Relaxed structures: Fd-3m Si(110) on Pna21 LiB3O5(100)

2 cells of Si(110) on 1 of LiB3O5(100), with [001] along [001]; the film is strained by −4.6% and −4.8% in the plane and +3.3% along its normal. The learned potential PET-MAD placed the film on the substrate, for up to three pairs of terminations. DFT then relaxed up to 6 Å on each side of the interface, with the rest of the substrate held and the rest of the film rigid, and the same atoms of each slab alone.

The strained slab of Fd-3m Si(110) alone (H4Si48), relaxed in r2SCAN+rVV10:
52
Lattice="5.168 0 0 0 7.3279 0 0 0 38.4" pbc="T T F"
Si 2.095 3.345 7.535
Si 2.095 7.009 7.536
Si 3.265 1.513 8.332
Si 3.265 5.177 8.332
Si 1.207 3.338 9.772
Si 1.207 7.002 9.773
Si 4.978 1.507 9.886
Si 4.978 5.171 9.886
Si 2.385 3.338 11.818
Si 2.385 7.002 11.818
Si 3.76 1.506 11.88
Si 3.76 5.17 11.88
Si 4.998 1.503 13.841
Si 1.19 3.336 13.841
Si 4.998 5.167 13.841
Si 1.19 7 13.841
Si 3.774 1.504 15.824
Si 2.414 3.335 15.825
Si 3.774 5.168 15.824
Si 2.414 6.999 15.825
Si 4.998 1.503 17.808
Si 1.19 3.336 17.808
Si 4.998 5.167 17.808
Si 1.19 7 17.808
Si 3.774 1.504 19.791
Si 2.414 3.335 19.791
Si 3.774 5.168 19.791
Si 2.414 6.999 19.791
Si 4.998 1.503 21.775
Si 1.19 3.336 21.774
Si 4.998 5.167 21.775
Si 1.19 7 21.774
Si 3.774 1.504 23.758
Si 2.414 3.335 23.758
Si 3.774 5.168 23.758
Si 2.414 6.999 23.758
Si 5 1.507 25.733
Si 1.188 3.339 25.733
Si 5 5.171 25.733
Si 1.188 7.003 25.733
Si 3.778 1.508 27.71
Si 2.407 3.34 27.712
Si 3.778 5.172 27.71
Si 2.407 7.004 27.712
Si 4.993 1.512 29.696
Si 1.189 3.344 29.696
Si 4.993 5.176 29.696
Si 1.189 7.008 29.696
H 4.044 1.512 30.848
H 2.137 3.346 30.849
H 4.044 5.176 30.848
H 2.137 7.01 30.849

The interface (B30H4Li10O50Si48), relaxed in r2SCAN+rVV10:
142
Lattice="5.168 0 0 0 7.3279 0 0 0 60.48" pbc="T T F"
O 3.79 5.808 6.744
Li 2.333 4.88 6.969
B 4.617 6.177 7.65
O 0.746 5.587 7.825
O 4.349 7.164 8.657
B 1.383 5.574 9.037
O 2.307 4.622 9.211
B 5.109 7.316 9.754
O 1.085 6.553 9.99
O 3.796 3.004 10.104
B 2.874 4.096 10.432
O 4.77 0.892 10.736
B 3.73 1.834 10.717
O 3.629 5.192 11.116
O 1.815 3.664 11.36
Li 2.462 6.777 11.443
O 2.654 1.442 11.511
B 1.806 2.467 11.969
B 4.421 4.878 12.175
O 0.15 5.87 12.59
Li 5.164 0.508 12.831
O 4.39 3.704 12.832
O 1.022 2.164 13.049
B 1.218 5.494 13.386
O 2.232 6.413 13.382
B 0.273 3.248 13.734
O 1.223 4.335 14.093
O 3.807 0.671 14.245
B 2.857 6.912 14.604
B 3.802 1.83 14.952
O 4.816 2.749 14.956
O 3.61 5.818 15.261
O 1.802 0.028 15.517
Li 2.576 4.154 15.538
O 2.729 2.197 15.757
B 1.827 1.211 16.165
B 4.411 6.116 16.324
O 0.145 5.131 16.732
Li 5.16 3.174 16.951
O 4.386 7.3 16.972
O 1.026 1.51 17.228
O 2.232 4.579 17.533
B 1.218 5.498 17.537
B 0.273 0.416 17.885
O 1.223 6.657 18.244
O 3.807 2.993 18.396
B 2.857 4.08 18.755
O 4.816 0.915 19.107
B 3.802 1.834 19.102
O 3.61 5.173 19.412
O 1.802 3.636 19.668
Li 2.576 6.838 19.689
O 2.729 1.467 19.908
B 1.827 2.453 20.316
B 4.411 4.875 20.475
O 0.145 5.861 20.883
Li 5.16 0.49 21.102
O 4.386 3.692 21.123
O 1.026 2.155 21.379
B 1.218 5.494 21.689
O 2.232 6.413 21.684
B 0.273 3.248 22.036
O 1.223 4.335 22.395
O 3.807 0.671 22.547
B 2.857 6.912 22.906
B 3.802 1.83 23.254
O 4.816 2.749 23.258
O 3.614 5.812 23.573
O 1.807 0.033 23.816
Li 2.561 4.172 23.82
O 2.736 2.203 24.062
B 1.827 1.217 24.463
B 4.408 6.114 24.644
O 0.119 5.119 25.11
O 4.387 7.317 25.242
Li 5.035 3.136 25.261
O 1.014 1.535 25.508
O 2.246 4.612 25.908
B 1.183 5.522 25.921
B 0.246 0.442 26.17
O 1.196 6.696 26.558
O 3.706 2.944 26.751
B 2.568 3.739 26.941
O 4.831 0.924 27.394
B 3.834 1.817 27.597
O 1.79 3.67 28.019
O 2.941 1.639 28.598
Li 1.149 0.395 28.651
B 2.132 2.784 29.141
O 0.962 2.134 29.684
Si 5.002 5.585 30.285
Si 3.405 3.804 30.62
Si 5.019 2.163 30.924
Si 4.001 0.101 31.157
Si 0.809 5.855 32.551
Si 2.302 0.285 32.739
Si 2.331 4.074 32.685
Si 1.04 2.205 32.891
Si 3.516 0.288 34.741
Si 4.829 2.169 34.747
Si 3.506 4.053 34.709
Si 4.932 5.83 34.675
Si 2.284 0.343 36.706
Si 0.924 2.174 36.706
Si 2.284 4.007 36.706
Si 0.924 5.838 36.706
Si 3.508 0.342 38.69
Si 4.868 2.175 38.689
Si 3.508 4.005 38.69
Si 4.868 5.839 38.689
Si 2.284 0.343 40.673
Si 0.924 2.174 40.673
Si 2.284 4.007 40.673
Si 0.924 5.838 40.673
Si 3.508 0.342 42.656
Si 4.868 2.175 42.656
Si 3.508 4.005 42.656
Si 4.868 5.839 42.656
Si 2.284 0.343 44.639
Si 0.924 2.174 44.64
Si 2.284 4.007 44.639
Si 0.924 5.838 44.64
Si 3.508 0.342 46.623
Si 4.868 2.175 46.623
Si 3.508 4.005 46.623
Si 4.868 5.839 46.623
Si 2.281 0.346 48.598
Si 0.926 2.178 48.598
Si 2.281 4.01 48.598
Si 0.926 5.842 48.598
Si 3.501 0.347 50.577
Si 4.872 2.179 50.575
Si 3.501 4.011 50.577
Si 4.872 5.843 50.575
Si 2.283 0.351 52.561
Si 0.919 2.182 52.561
Si 2.283 4.015 52.561
Si 0.919 5.846 52.561
H 3.231 0.353 53.714
H 5.138 2.183 53.713
H 3.231 4.017 53.714
H 5.138 5.846 53.713
